Relaxed surfaces of Ir3Cd2P (P4132)

Miller indices refer to the conventional cell with roughly a = 7.2 Å. A slab's termination, or an adsorbate's site, needn't be the most stable one. Unless it was free, the lattice is the bulk crystal's, which may come from another functional.

A (110) slab (16 Cd, 24 Ir and 8 P atoms), relaxed in RPBE with the first 20 atoms held:
48
Lattice="7.3324 0 0 0 10.3696 0 0 0 24.1554" pbc="T T F"
Ir 4.583 3.889 10.187
Ir 5.003 0.999 10.484
Ir 4.163 6.778 10.484
Cd 2.169 2.117 10.782
Cd 6.997 5.66 10.782
P 4.583 9.073 10.782
Cd 0.336 0 11.256
Cd 1.497 7.777 11.256
Ir 6.836 2.889 11.781
Ir 2.33 4.888 11.781
Ir 5.996 8.074 12.375
Ir 3.17 10.072 12.375
Cd 4.002 2.592 12.899
Cd 5.163 5.185 12.899
Cd 5.835 0.475 13.374
P 0.917 3.889 13.374
Cd 3.33 7.302 13.374
Ir 1.337 1.593 13.671
Ir 0.496 6.184 13.671
Ir 0.917 9.073 13.968
Cd 2.947 1.964 7.591
Cd 6.218 5.813 7.591
Cd 5.284 0.177 7.704
Cd 3.881 7.6 7.704
Ir 5.591 3.073 7.792
Ir 3.575 4.704 7.792
Ir 0.917 3.889 8.297
Ir 0.545 0.994 8.464
Ir 1.288 6.783 8.464
P 0.917 9.073 8.474
Ir 6.269 8.357 9.3
Ir 2.897 9.79 9.3
P 6.726 2.581 9.608
P 2.44 5.197 9.608
P 3.059 0.012 14.548
P 6.106 7.765 14.548
Ir 6.563 3.172 14.855
Ir 2.603 4.605 14.855
Ir 4.211 1.598 15.691
P 4.583 3.889 15.681
Ir 4.954 6.179 15.691
Ir 4.583 9.073 15.858
Ir 7.241 8.258 16.363
Ir 1.925 9.889 16.363
Cd 1.618 2.415 16.452
Cd 0.215 5.362 16.452
Cd 6.613 0.628 16.564
Cd 2.552 7.149 16.564

A (110) slab with H added as an adsorbate (16 Cd, 1 H, 24 Ir and 8 P atoms), relaxed in RPBE with the first 31 atoms held:
49
Lattice="7.3324 0 0 0 10.3696 0 0 0 24.1554" pbc="T T F"
Cd 2.947 1.964 6.341
Cd 6.218 5.813 6.341
Cd 5.284 0.177 6.454
Ir 5.591 3.073 6.542
Ir 3.575 4.704 6.542
Cd 3.881 7.6 6.454
Ir 0.917 3.889 7.047
Ir 0.545 0.994 7.214
Ir 1.288 6.783 7.214
P 0.917 9.073 7.224
Ir 6.269 8.357 8.05
Ir 2.897 9.79 8.05
P 6.726 2.581 8.358
P 2.44 5.197 8.358
Ir 4.583 3.889 8.937
Ir 5.003 0.999 9.234
Ir 4.163 6.778 9.234
Cd 2.169 2.117 9.532
Cd 6.997 5.66 9.532
P 4.583 9.073 9.532
Cd 0.336 0 10.006
Cd 1.497 7.777 10.006
Ir 6.836 2.889 10.531
Ir 2.33 4.888 10.531
Ir 5.996 8.074 11.125
Ir 3.17 10.072 11.125
Cd 4.002 2.592 11.649
Cd 5.163 5.185 11.649
Cd 5.835 0.475 12.124
P 0.917 3.889 12.124
Cd 3.33 7.302 12.124
Ir 0.464 6.243 12.332
Ir 1.253 1.535 12.46
Ir 1.011 9.011 12.721
P 6.208 7.801 13.318
P 2.998 10.328 13.318
Ir 6.558 3.3 13.635
Ir 2.554 4.692 13.611
Ir 4.167 1.697 14.342
P 4.545 3.989 14.427
Ir 4.92 6.286 14.434
Ir 4.61 9.182 14.599
Cd 1.615 2.544 15.221
Cd 0.219 5.535 15.175
Ir 7.165 8.412 15.197
Ir 1.818 10.101 15.207
Cd 6.561 0.808 15.294
Cd 2.532 7.351 15.31
H 2.205 10.25 16.764

A (110) slab with H added as an adsorbate (16 Cd, 1 H, 24 Ir and 8 P atoms), relaxed in RPBE with the first 31 atoms held:
49
Lattice="7.3324 0 0 0 10.3696 0 0 0 24.1554" pbc="T T F"
Cd 2.947 1.964 6.341
Cd 6.218 5.813 6.341
Cd 5.284 0.177 6.454
Ir 5.591 3.073 6.542
Ir 3.575 4.704 6.542
Cd 3.881 7.6 6.454
Ir 0.917 3.889 7.047
Ir 0.545 0.994 7.214
Ir 1.288 6.783 7.214
P 0.917 9.073 7.224
Ir 6.269 8.357 8.05
Ir 2.897 9.79 8.05
P 6.726 2.581 8.358
P 2.44 5.197 8.358
Ir 4.583 3.889 8.937
Ir 5.003 0.999 9.234
Ir 4.163 6.778 9.234
Cd 2.169 2.117 9.532
Cd 6.997 5.66 9.532
P 4.583 9.073 9.532
Cd 0.336 0 10.006
Cd 1.497 7.777 10.006
Ir 6.836 2.889 10.531
Ir 2.33 4.888 10.531
Ir 5.996 8.074 11.125
Ir 3.17 10.072 11.125
Cd 4.002 2.592 11.649
Cd 5.163 5.185 11.649
Cd 5.835 0.475 12.124
P 0.917 3.889 12.124
Cd 3.33 7.302 12.124
Ir 1.352 1.535 12.325
Ir 0.468 6.233 12.321
Ir 0.867 9.073 12.81
P 3.067 0.04 13.311
P 6.131 7.779 13.308
Ir 2.744 4.716 13.443
Ir 6.505 3.119 13.499
Ir 4.196 1.652 14.448
P 4.626 3.96 14.511
Ir 4.557 9.106 14.591
Ir 5.042 6.246 14.665
Cd 1.599 2.462 15.085
Cd 0.325 5.261 15.056
Ir 1.898 9.903 15.118
Ir 7.203 8.225 15.203
Cd 6.597 0.628 15.316
Cd 2.533 7.166 15.303
H 5.874 7.065 15.97

A (110) slab with OH added as an adsorbate (16 Cd, 1 H, 24 Ir, 1 O and 8 P atoms), relaxed in RPBE with the first 31 atoms held:
50
Lattice="7.3324 0 0 0 10.3696 0 0 0 24.1554" pbc="T T F"
Cd 2.947 1.964 6.341
Cd 6.218 5.813 6.341
Cd 5.284 0.177 6.454
Ir 5.591 3.073 6.542
Ir 3.575 4.704 6.542
Cd 3.881 7.6 6.454
Ir 0.917 3.889 7.047
Ir 0.545 0.994 7.214
Ir 1.288 6.783 7.214
P 0.917 9.073 7.224
Ir 6.269 8.357 8.05
Ir 2.897 9.79 8.05
P 6.726 2.581 8.358
P 2.44 5.197 8.358
Ir 4.583 3.889 8.937
Ir 5.003 0.999 9.234
Ir 4.163 6.778 9.234
Cd 2.169 2.117 9.532
Cd 6.997 5.66 9.532
P 4.583 9.073 9.532
Cd 0.336 0 10.006
Cd 1.497 7.777 10.006
Ir 6.836 2.889 10.531
Ir 2.33 4.888 10.531
Ir 5.996 8.074 11.125
Ir 3.17 10.072 11.125
Cd 4.002 2.592 11.649
Cd 5.163 5.185 11.649
Cd 5.835 0.475 12.124
P 0.917 3.889 12.124
Cd 3.33 7.302 12.124
Ir 1.345 1.547 12.438
Ir 0.493 6.234 12.433
Ir 0.921 9.077 12.81
P 3.063 0.01 13.303
P 6.102 7.758 13.301
Ir 6.481 3.145 13.468
Ir 2.684 4.627 13.466
Ir 4.953 6.184 14.445
Ir 4.212 1.581 14.457
P 4.578 3.881 14.46
Ir 4.581 9.066 14.629
Ir 7.229 8.259 15.132
Ir 1.941 9.876 15.139
Cd 6.642 0.633 15.237
Cd 1.683 2.426 15.294
Cd 0.162 5.345 15.257
Cd 2.535 7.133 15.273
O 0.997 3.943 16.795
H 0.295 3.596 17.372

A (110) slab with OH added as an adsorbate (16 Cd, 1 H, 24 Ir, 1 O and 8 P atoms), relaxed in RPBE with the first 31 atoms held:
50
Lattice="7.3324 0 0 0 10.3696 0 0 0 24.1554" pbc="T T F"
Cd 2.947 1.964 6.341
Cd 6.218 5.813 6.341
Cd 5.284 0.177 6.454
Ir 5.591 3.073 6.542
Ir 3.575 4.704 6.542
Cd 3.881 7.6 6.454
Ir 0.917 3.889 7.047
Ir 0.545 0.994 7.214
Ir 1.288 6.783 7.214
P 0.917 9.073 7.224
Ir 6.269 8.357 8.05
Ir 2.897 9.79 8.05
P 6.726 2.581 8.358
P 2.44 5.197 8.358
Ir 4.583 3.889 8.937
Ir 5.003 0.999 9.234
Ir 4.163 6.778 9.234
Cd 2.169 2.117 9.532
Cd 6.997 5.66 9.532
P 4.583 9.073 9.532
Cd 0.336 0 10.006
Cd 1.497 7.777 10.006
Ir 6.836 2.889 10.531
Ir 2.33 4.888 10.531
Ir 5.996 8.074 11.125
Ir 3.17 10.072 11.125
Cd 4.002 2.592 11.649
Cd 5.163 5.185 11.649
Cd 5.835 0.475 12.124
P 0.917 3.889 12.124
Cd 3.33 7.302 12.124
Ir 1.312 1.528 12.292
Ir 0.506 6.247 12.334
Ir 1.014 9.047 12.852
P 6.187 7.778 13.302
P 2.957 10.302 13.37
Ir 6.601 3.174 13.614
Ir 2.63 4.644 13.568
Ir 4.238 1.592 14.332
P 4.59 3.875 14.419
Ir 5.019 6.172 14.429
Ir 4.628 9.056 14.565
Cd 1.648 2.406 15.071
Cd 6.636 0.62 15.242
Cd 0.259 5.355 15.169
Ir 7.239 8.218 15.187
Cd 2.584 7.114 15.261
Ir 1.944 9.854 15.336
O 2.306 10.24 17.267
H 3.027 9.66 17.571

A (110) slab (16 Cd, 24 Ir and 8 P atoms), relaxed in RPBE with the first 31 atoms held:
48
Lattice="7.3324 0 0 0 10.3696 0 0 0 24.1554" pbc="T T F"
Cd 2.947 1.964 6.341
Cd 6.218 5.813 6.341
Cd 5.284 0.177 6.454
Ir 5.591 3.073 6.542
Ir 3.575 4.704 6.542
Cd 3.881 7.6 6.454
Ir 0.917 3.889 7.047
Ir 0.545 0.994 7.214
Ir 1.288 6.783 7.214
P 0.917 9.073 7.224
Ir 6.269 8.357 8.05
Ir 2.897 9.79 8.05
P 6.726 2.581 8.358
P 2.44 5.197 8.358
Ir 4.583 3.889 8.937
Ir 5.003 0.999 9.234
Ir 4.163 6.778 9.234
Cd 2.169 2.117 9.532
Cd 6.997 5.66 9.532
P 4.583 9.073 9.532
Cd 0.336 0 10.006
Cd 1.497 7.777 10.006
Ir 6.836 2.889 10.531
Ir 2.33 4.888 10.531
Ir 5.996 8.074 11.125
Ir 3.17 10.072 11.125
Cd 4.002 2.592 11.649
Cd 5.163 5.185 11.649
Cd 5.835 0.475 12.124
P 0.917 3.889 12.124
Cd 3.33 7.302 12.124
Ir 1.34 1.533 12.323
Ir 0.496 6.245 12.322
Ir 0.917 9.075 12.835
P 6.127 7.783 13.31
P 3.044 10.36 13.31
Ir 6.545 3.132 13.556
Ir 2.622 4.644 13.558
Ir 4.198 1.59 14.44
P 4.583 3.887 14.421
Ir 4.972 6.184 14.439
Ir 4.583 9.071 14.628
Cd 1.607 2.42 15.117
Cd 0.229 5.355 15.117
Ir 7.224 8.258 15.167
Ir 1.945 9.887 15.167
Cd 6.615 0.634 15.317
Cd 2.553 7.14 15.319
